Relaxed structures: Pm-3m TaIr3(100) on Pnma CaZrO3(010)

2 cells of TaIr3(100) on 1 of CaZrO3(010), with [01-1] along [001]; the film is strained by +4.9% and +1.4% in the plane and −2.1% along its normal. The learned potential PET-MAD placed the film on the substrate, for up to three pairs of terminations. DFT then relaxed up to 6 Å on each side of the interface, with the rest of the substrate held and the rest of the film rigid, and the same atoms of each slab alone.

The interface (10 Ca, 18 Ir, 30 O, 6 Ta and 10 Zr atoms), relaxed in r2SCAN+rVV10:
74
Lattice="5.572 0 0 0 5.7655 0 0 0 43.2" pbc="T T F"
O 3.321 2.58 6.739
O 5.037 5.459 6.739
Ca 2.929 0.346 6.918
Ca 5.432 3.229 6.919
O 1.045 1.763 8.259
O 1.741 4.645 8.257
Zr 0.021 0.01 8.674
Zr 2.767 2.892 8.674
O 3.823 1.065 9.098
O 4.538 3.946 9.095
O 0.596 0.247 10.717
Ca 5.514 2.579 10.722
O 2.19 3.131 10.716
Ca 2.843 5.461 10.723
O 3.882 1.151 12.247
O 4.475 4.034 12.247
Zr 0 0 12.701
Zr 2.786 2.883 12.701
O 1.096 1.732 13.155
O 1.69 4.615 13.155
Ca 2.711 0.302 14.7
O 3.383 2.644 14.7
Ca 0.075 3.185 14.7
O 4.975 5.527 14.7
O 1.096 1.732 16.246
O 1.69 4.615 16.246
Zr 0 0 16.7
Zr 2.786 2.883 16.7
O 3.882 1.151 17.154
O 4.475 4.034 17.154
O 0.597 0.239 18.7
Ca 5.497 2.581 18.7
O 2.189 3.122 18.7
Ca 2.861 5.464 18.7
O 3.878 1.15 20.233
O 4.472 4.039 20.23
Zr 5.564 -0.001 20.682
Zr 2.796 2.892 20.712
O 1.102 1.724 21.131
O 1.676 4.614 21.113
Ca 2.695 0.338 22.612
O 3.444 2.618 22.7
Ca 0.085 3.157 22.691
O 4.9 5.538 22.704
O 1.644 4.537 23.994
O 1.249 1.596 24.079
Zr 0.096 0.006 24.604
Zr 2.729 2.987 24.726
O 4.782 3.714 25.055
O 3.66 0.843 25.424
Ta 5.141 3.554 27.004
Ta 2.442 0.661 27.067
Ir 5.244 0.661 27.13
Ir 2.339 3.517 27.237
Ir 3.771 2.09 28.925
Ir 0.945 5.002 28.95
Ir 3.768 4.991 28.903
Ir 0.968 2.064 28.956
Ir 2.365 3.548 30.844
Ta 2.361 0.657 30.894
Ir 5.142 0.665 30.864
Ta 5.163 3.543 30.896
Ir 0.973 2.103 32.73
Ir 3.757 2.101 32.732
Ir 0.971 4.984 32.732
Ir 3.759 4.986 32.73
Ta 2.37 0.663 34.726
Ir 5.153 0.657 34.674
Ir 2.367 3.54 34.674
Ta 5.156 3.545 34.726
Ir 0.976 2.098 36.435
Ir 3.765 2.103 36.433
Ir 0.98 4.985 36.433
Ir 3.762 4.98 36.435

The strained slab of Pm-3m TaIr3(100) alone (18 Ir and 6 Ta atoms), relaxed in r2SCAN+rVV10:
24
Lattice="5.572 0 0 0 5.7655 0 0 0 22.4" pbc="T T F"
Ir 5.147 0.638 6.563
Ta 2.356 0.651 6.61
Ir 2.36 3.523 6.563
Ta 5.144 3.537 6.609
Ir 0.965 2.087 8.367
Ir 3.753 2.085 8.367
Ir 0.967 4.968 8.369
Ir 3.751 4.969 8.368
Ir 5.145 0.646 10.291
Ir 2.359 3.528 10.291
Ta 2.359 0.647 10.361
Ta 5.144 3.529 10.361
Ir 0.966 2.088 12.173
Ir 3.751 2.086 12.174
Ir 0.965 4.969 12.174
Ir 3.752 4.971 12.173
Ir 5.146 0.642 14.116
Ir 2.361 3.525 14.116
Ta 2.363 0.647 14.168
Ta 5.149 3.53 14.168
Ir 0.969 2.083 15.877
Ir 3.759 2.087 15.875
Ir 0.972 4.97 15.875
Ir 3.755 4.965 15.877

The interface (10 Ca, 18 Ir, 30 O, 6 Ta and 10 Zr atoms), relaxed in r2SCAN+rVV10:
74
Lattice="5.572 0 0 0 5.7655 0 0 0 43.2" pbc="T T F"
O 3.847 1.101 6.615
O 4.512 3.982 6.612
Zr 5.446 0.007 7.038
Zr 2.91 2.891 7.038
O 1.19 1.575 7.394
O 1.596 4.459 7.394
Ca 2.647 0.253 8.833
Ca 0.138 3.135 8.834
O 3.409 2.646 8.95
O 4.949 5.529 8.95
O 1.104 1.714 10.473
O 1.682 4.597 10.473
Zr 2.782 2.864 10.957
Zr 0.004 5.747 10.958
O 3.882 1.151 11.401
O 4.475 4.034 11.401
O 0.597 0.239 12.947
Ca 5.497 2.581 12.947
O 2.189 3.122 12.947
Ca 2.861 5.464 12.947
O 3.882 1.151 14.492
O 4.475 4.034 14.492
Zr 0 0 14.947
Zr 2.786 2.883 14.947
O 1.096 1.732 15.401
O 1.69 4.615 15.401
Ca 2.711 0.302 16.946
O 3.383 2.644 16.946
Ca 0.075 3.185 16.946
O 4.975 5.527 16.946
O 1.096 1.732 18.492
O 1.69 4.615 18.492
Zr 0 0 18.946
Zr 2.786 2.883 18.946
O 3.882 1.151 19.4
O 4.475 4.034 19.4
O 0.586 0.234 20.936
O 2.201 3.117 20.936
Ca 5.506 2.586 20.956
Ca 2.852 5.469 20.956
O 3.871 1.14 22.574
O 4.487 4.023 22.574
Zr 0.044 0.009 22.945
Zr 2.743 2.892 22.945
O 1.036 1.788 23.255
O 1.75 4.67 23.255
Ca 2.883 0.269 24.733
Ca 5.476 3.153 24.734
O 3.113 2.684 25.017
O 5.246 5.567 25.017
Ta 2.833 2.769 27.063
Ta 5.528 5.657 27.063
Ir 0.061 2.744 27.373
Ir 2.728 5.629 27.373
Ir 4.177 1.311 29.043
Ir 4.184 4.193 29.041
Ir 1.4 1.311 29.111
Ir 1.389 4.194 29.11
Ta 2.788 2.753 31.005
Ir 5.564 2.75 30.983
Ta 0.001 5.634 31.005
Ir 2.798 5.632 30.983
Ir 1.393 1.308 32.859
Ir 4.181 1.31 32.858
Ir 1.395 4.193 32.858
Ir 4.179 4.191 32.859
Ir 0.003 2.747 34.801
Ir 2.789 5.63 34.801
Ta 2.792 2.753 34.853
Ta 0.006 5.635 34.853
Ir 1.401 1.31 36.561
Ir 4.184 1.305 36.562
Ir 1.398 4.188 36.562
Ir 4.187 4.192 36.561

The interface (10 Ca, 18 Ir, 30 O, 6 Ta and 10 Zr atoms), relaxed in r2SCAN+rVV10:
74
Lattice="5.572 0 0 0 5.7655 0 0 0 43.2" pbc="T T F"
O 3.321 2.58 6.786
O 5.037 5.459 6.787
Ca 2.929 0.346 6.965
Ca 5.432 3.229 6.966
O 1.045 1.763 8.306
O 1.741 4.645 8.304
Zr 0.021 0.01 8.722
Zr 2.767 2.892 8.722
O 3.823 1.065 9.145
O 4.538 3.946 9.142
O 0.596 0.247 10.764
Ca 5.514 2.579 10.77
O 2.19 3.131 10.764
Ca 2.843 5.461 10.77
O 3.882 1.151 12.294
O 4.475 4.034 12.294
Zr 0 0 12.748
Zr 2.786 2.883 12.748
O 1.096 1.732 13.202
O 1.69 4.615 13.202
Ca 2.711 0.302 14.748
O 3.383 2.644 14.748
Ca 0.075 3.185 14.748
O 4.975 5.527 14.748
O 1.096 1.732 16.293
O 1.69 4.615 16.293
Zr 0 0 16.747
Zr 2.786 2.883 16.747
O 3.882 1.151 17.202
O 4.475 4.034 17.202
O 0.597 0.239 18.747
Ca 5.497 2.581 18.747
O 2.189 3.122 18.747
Ca 2.861 5.464 18.747
O 3.875 1.144 20.302
O 4.483 4.027 20.302
Zr 2.774 2.878 20.738
Zr 0.012 5.761 20.738
O 1.072 1.756 21.157
O 1.714 4.639 21.156
Ca 2.747 0.265 22.736
Ca 0.039 3.147 22.736
O 3.358 2.66 22.751
O 5 5.543 22.752
O 1.211 1.576 24.104
O 1.576 4.459 24.103
Zr 2.714 2.877 24.712
Zr 0.073 5.759 24.712
O 3.934 1.154 24.989
O 4.425 4.036 24.989
Ir 4.148 1.237 27.036
Ir 4.21 4.12 27.036
Ir 1.389 1.235 27.127
Ir 1.397 4.118 27.128
Ta 2.788 2.702 28.826
Ta 5.57 5.585 28.826
Ir 5.501 2.663 28.874
Ir 2.857 5.546 28.874
Ir 1.393 1.243 30.799
Ir 4.176 1.242 30.82
Ir 1.393 4.127 30.799
Ir 4.183 4.123 30.82
Ta 2.784 2.687 32.626
Ta 5.57 5.57 32.626
Ir 0.002 2.684 32.688
Ir 2.788 5.567 32.688
Ir 1.392 1.241 34.623
Ir 4.178 1.244 34.623
Ir 1.392 4.127 34.623
Ir 4.178 4.124 34.623
Ir 0.002 2.68 36.449
Ta 2.787 2.689 36.399
Ta 0.001 5.572 36.399
Ir 2.788 5.563 36.449

The strained slab of Pm-3m TaIr3(100) alone (18 Ir and 6 Ta atoms), relaxed in r2SCAN+rVV10:
24
Lattice="5.572 0 0 0 5.7655 0 0 0 22.4" pbc="T T F"
Ir 1.393 1.263 6.536
Ir 4.178 1.263 6.536
Ir 1.393 4.146 6.536
Ir 4.179 4.146 6.536
Ta 2.785 2.704 8.207
Ta 5.571 5.588 8.207
Ir -0.001 2.704 8.326
Ir 2.785 5.587 8.326
Ir 1.393 1.262 10.239
Ir 4.178 1.264 10.239
Ir 1.392 4.146 10.239
Ir 4.179 4.145 10.239
Ir 0.002 2.703 12.115
Ta 2.783 2.706 12.054
Ir 2.788 5.586 12.115
Ta 5.569 5.589 12.054
Ir 1.392 1.26 14.05
Ir 4.177 1.263 14.051
Ir 1.391 4.146 14.051
Ir 4.178 4.143 14.05
Ta 2.786 2.708 15.826
Ta 0 5.591 15.826
Ir 0.001 2.699 15.877
Ir 2.787 5.582 15.877
